Relaxed structures: P63mc AlN(11-20) on Pnma SrCO3(101)

2 cells of AlN(11-20) on 1 of SrCO3(101), with [0001] along [010]; the film is strained by +2.7% and −4.3% in the plane and +1.0% along its normal. The learned potential PET-MAD placed the film on the substrate, for up to three pairs of terminations. DFT then relaxed up to 6 Å on each side of the interface, with the rest of the substrate held and the rest of the film rigid, and the same atoms of each slab alone.

The interface (48 Al, 16 C, 48 N, 48 O and 16 Sr atoms), relaxed in r2SCAN+rVV10:
176
Lattice="5.1074 0 0 0 10.2787 0 0 0 50.4" pbc="T T F"
O 2.699 10.059 6.524
O 4.949 10.053 6.529
C 3.825 0.295 6.845
Sr 1.27 1.914 7.006
O 0.164 4.204 7.351
O 2.385 4.184 7.377
O 3.827 1.422 7.505
C 1.277 4.77 7.626
Sr 1.274 8.334 7.663
O 1.282 5.925 8.235
O 3.829 7.765 8.363
Sr 3.829 5.321 9.146
C 3.829 8.764 9.168
O 1.277 1.886 9.441
O 2.717 9.291 9.548
O 4.94 9.289 9.552
Sr 3.83 1.368 10.106
C 1.278 3.012 10.074
O 2.391 3.546 10.423
O 0.164 3.553 10.411
O 2.717 6.633 11.3
O 4.944 6.63 11.305
Sr 1.277 8.806 11.635
C 3.831 7.151 11.686
O 0.158 0.875 12.172
O 2.395 0.875 12.172
Sr 1.277 4.817 12.444
O 3.831 8.241 12.376
C 1.277 1.408 12.545
O 3.831 4.31 13.226
O 1.277 2.426 13.337
C 3.831 5.328 14.019
Sr 3.831 1.919 14.119
O 1.277 8.774 14.187
O 2.712 5.861 14.392
O 4.949 5.861 14.392
Sr 3.831 8.209 14.929
C 1.277 9.864 14.878
O 0.158 0.116 15.253
O 2.395 0.116 15.253
O 2.712 3.217 16.148
O 4.949 3.217 16.148
C 3.831 3.748 16.523
Sr 1.277 5.403 16.472
O 0.158 7.751 17.009
O 2.395 7.751 17.009
O 3.831 4.838 17.214
Sr 1.277 1.415 17.281
C 1.277 8.283 17.382
O 3.831 0.907 18.064
O 1.277 9.302 18.174
C 3.831 1.925 18.856
O 1.277 5.37 19.024
Sr 3.831 8.794 18.956
O 2.712 2.458 19.229
O 4.949 2.458 19.229
C 1.266 6.462 19.684
Sr 3.842 4.82 19.805
O 0.145 7.009 20.009
O 2.371 6.991 20.087
O 2.679 10.12 20.938
O 4.909 10.084 21.095
Sr 1.244 2.088 21.337
C 3.772 0.329 21.409
O 0.285 4.527 21.821
O 2.507 4.364 21.915
Sr 1.208 8.187 22.024
O 3.747 1.39 22.143
C 1.412 4.908 22.316
O 3.973 7.542 22.846
O 1.439 5.814 23.237
O 1.207 2.729 23.842
O 2.676 9.092 23.751
C 3.498 8.123 23.896
Sr 4.011 5.273 23.991
Sr 3.086 0.966 24.602
C 0.502 2.285 24.789
O 4.476 2.877 25.113
O 3.822 7.679 25.057
O 0.736 1.064 25.2
N 4.195 5.154 26.645
N 1.439 8.555 26.646
N 1.693 3.398 26.665
Al 3.26 8.542 26.688
N 3.932 10.235 26.691
Al 3.519 3.472 26.775
Al 0.648 10.181 26.757
Al 0.871 4.991 26.907
N 1.473 0.798 28.212
Al 3.383 0.794 28.217
Al 0.934 2.541 28.212
N 4.125 2.543 28.235
Al 3.475 5.975 28.196
Al 0.849 7.722 28.165
N 4.043 7.714 28.201
N 1.564 5.974 28.256
N 4.042 0.002 29.8
N 1.542 3.377 29.794
Al 3.458 3.389 29.801
Al 0.9 5.132 29.824
N 4.095 5.143 29.785
N 1.489 8.508 29.787
Al 3.404 8.525 29.781
Al 0.848 10.258 29.798
N 1.51 0.803 31.359
Al 3.422 0.817 31.364
Al 0.881 2.553 31.362
N 4.076 2.571 31.365
N 1.525 5.949 31.374
Al 3.437 5.964 31.36
Al 0.87 7.701 31.358
N 4.063 7.714 31.356
N 4.069 0.001 32.931
N 1.516 3.375 32.93
Al 3.429 3.391 32.931
Al 0.875 5.124 32.931
N 4.069 5.141 32.931
N 1.516 8.515 32.93
Al 3.429 8.531 32.931
Al 0.875 10.263 32.931
N 1.516 0.806 34.497
Al 3.429 0.822 34.497
Al 0.875 2.554 34.497
N 4.069 2.571 34.497
N 1.516 5.945 34.497
Al 3.429 5.961 34.497
Al 0.875 7.694 34.497
N 4.069 7.71 34.497
N 4.069 0.001 36.063
N 1.516 3.375 36.063
Al 3.429 3.391 36.063
Al 0.875 5.124 36.063
N 4.069 5.141 36.063
N 1.516 8.515 36.063
Al 3.429 8.531 36.063
Al 0.875 10.263 36.063
N 1.516 0.806 37.629
Al 3.429 0.822 37.63
Al 0.875 2.554 37.63
N 4.069 2.571 37.63
N 1.516 5.945 37.629
Al 3.429 5.961 37.63
Al 0.875 7.694 37.63
N 4.069 7.71 37.63
N 4.072 0.002 39.191
N 1.518 3.375 39.191
Al 3.428 3.393 39.19
Al 0.874 5.122 39.19
N 4.072 5.141 39.191
N 1.518 8.515 39.191
Al 3.428 8.533 39.19
Al 0.874 10.262 39.19
Al 3.428 0.829 40.739
Al 0.873 2.547 40.739
Al 3.428 5.968 40.739
Al 0.873 7.687 40.739
N 1.515 0.796 40.76
N 4.068 2.581 40.76
N 1.515 5.935 40.76
N 4.068 7.72 40.76
N 4.083 0.004 42.323
N 1.529 3.373 42.322
N 4.083 5.143 42.323
N 1.529 8.513 42.322
Al 3.442 3.406 42.36
Al 0.887 5.111 42.361
Al 3.442 8.545 42.36
Al 0.887 10.25 42.361
Al 3.33 0.973 43.706
Al 0.773 2.403 43.703
Al 3.33 6.112 43.706
Al 0.773 7.543 43.703
N 1.561 0.807 43.871
N 4.114 2.571 43.871
N 1.561 5.946 43.871
N 4.114 7.711 43.871

The strained slab of P63mc AlN(11-20) alone (48 Al and 48 N atoms), relaxed in r2SCAN+rVV10:
96
Lattice="5.1074 0 0 0 10.2787 0 0 0 30.24" pbc="T T F"
N 4.063 0.022 6.506
N 1.509 3.392 6.506
N 4.063 5.162 6.507
N 1.509 8.532 6.507
Al 3.281 3.558 6.674
Al 0.727 4.995 6.674
Al 3.281 8.697 6.674
Al 0.727 10.135 6.674
Al 3.396 0.855 8.025
Al 0.842 2.56 8.025
Al 3.396 5.994 8.025
Al 0.842 7.699 8.025
N 1.483 0.82 8.065
N 4.037 2.594 8.065
N 1.483 5.96 8.065
N 4.036 7.734 8.065
N 4.022 0.031 9.631
N 1.468 3.383 9.631
Al 3.383 3.416 9.646
Al 0.83 5.138 9.646
N 4.022 5.17 9.631
N 1.468 8.522 9.631
Al 3.383 8.555 9.646
Al 0.83 10.277 9.646
N 1.472 0.821 11.205
Al 3.384 0.842 11.2
Al 0.831 2.572 11.2
N 4.026 2.593 11.205
N 1.472 5.961 11.205
Al 3.384 5.981 11.2
Al 0.831 7.712 11.2
N 4.025 7.732 11.205
Al 0.829 0.004 12.77
N 4.023 0.02 12.77
N 1.47 3.394 12.77
Al 3.383 3.41 12.77
Al 0.829 5.143 12.77
N 4.023 5.16 12.77
N 1.47 8.534 12.77
Al 3.383 8.55 12.77
N 1.47 0.825 14.336
Al 3.383 0.841 14.336
Al 0.829 2.574 14.337
N 4.023 2.59 14.337
N 1.47 5.964 14.336
Al 3.383 5.98 14.336
Al 0.829 7.713 14.337
N 4.023 7.729 14.337
Al 0.829 0.004 15.903
N 4.023 0.02 15.903
N 1.47 3.394 15.902
Al 3.383 3.41 15.903
Al 0.829 5.143 15.903
N 4.023 5.16 15.903
N 1.47 8.534 15.902
Al 3.383 8.55 15.903
N 1.47 0.825 17.469
Al 3.383 0.841 17.469
Al 0.829 2.574 17.469
N 4.023 2.59 17.469
N 1.47 5.964 17.469
Al 3.383 5.98 17.469
Al 0.829 7.713 17.469
N 4.023 7.729 17.469
Al 0.828 0.002 19.03
N 4.026 0.02 19.031
N 1.473 3.394 19.03
Al 3.382 3.413 19.03
Al 0.828 5.141 19.03
N 4.026 5.16 19.031
N 1.473 8.534 19.03
Al 3.382 8.552 19.03
N 1.47 0.815 20.599
Al 3.382 0.848 20.579
Al 0.828 2.567 20.579
N 4.023 2.6 20.599
N 1.47 5.954 20.599
Al 3.382 5.987 20.579
Al 0.828 7.706 20.579
N 4.023 7.739 20.599
N 4.037 0.023 22.162
N 1.484 3.392 22.161
Al 3.396 3.425 22.199
Al 0.842 5.13 22.2
N 4.037 5.162 22.162
N 1.484 8.532 22.161
Al 3.396 8.564 22.199
Al 0.842 10.269 22.2
Al 3.284 0.992 23.546
Al 0.728 2.422 23.543
Al 3.284 6.131 23.546
Al 0.728 7.562 23.543
N 1.515 0.826 23.711
N 4.068 2.59 23.71
N 1.515 5.965 23.711
N 4.068 7.73 23.71
